Relaxed structures from a DFT study of rutile TiO2; (101) film strained 25% of the way to the lattice of SnO2

They can include metastable forms, forms that only their symmetry keeps from distorting, and reference structures, such as a clean host or a free molecule. Many lattices were held, and may come from another functional. Learned potentials proposed many of the starting structures, and made any amorphous part.

A crystal, started in the rutile structure (TiO2), relaxed in PBEsol while clamped as a (101) film:
{"group": "Pc", "cell": {"a": 2.935, "b": 4.637, "c": 5.433, "beta": 121.61}, "sites": [["O", "2a", 0.3303, 0.4446, 0.3001], ["O", "2a", 0.7173, 0.0548, 0.6914], ["Ti", "2a", 0.9937, 0.2489, 0.4886]]}

A crystal, started in the rutile structure (16 O and 8 Ti atoms), relaxed in PBEsol while clamped as a (101) film:
24
Lattice="4.6329 4.6377 -0.074 4.6329 -4.6365 -0.074 -4.6246 -0.0018 -5.7925" pbc="T T T"
Ti 4.562 0.009 -5.859
O 1.44 -3.211 -5.811
O 3.245 -1.407 -5.83
Ti 0.128 0.012 -5.789
O 1.443 1.426 -5.814
O -1.384 -1.404 -5.749
Ti 2.418 -2.375 -4.356
O 3.754 0.913 -4.386
Ti 2.268 2.399 -4.355
O 0.929 -0.893 -4.322
O -0.874 0.912 -4.31
O 0.927 3.75 -4.325
O 1.438 -3.207 -2.88
O 3.244 -1.403 -2.898
Ti 4.671 0.11 -2.922
O 1.434 1.428 -2.886
O 3.244 3.229 -2.895
Ti 0.01 -0.086 -2.85
O 3.749 -3.722 -1.455
O 5.558 -0.891 -1.469
Ti 2.399 -2.235 -1.424
O 0.927 -0.891 -1.388
O 3.751 0.915 -1.449
Ti 2.278 2.258 -1.419

A crystal, started in the rutile structure (TiO2), relaxed in LDA while clamped as a (101) film:
{"group": "P2_1/c", "cell": {"a": 2.912, "b": 4.595, "c": 5.385, "beta": 121.61}, "sites": [["O", "4e", 0.3072, 0.6951, 0.804], ["Ti", "2c", 0, 0, 0.5]]}
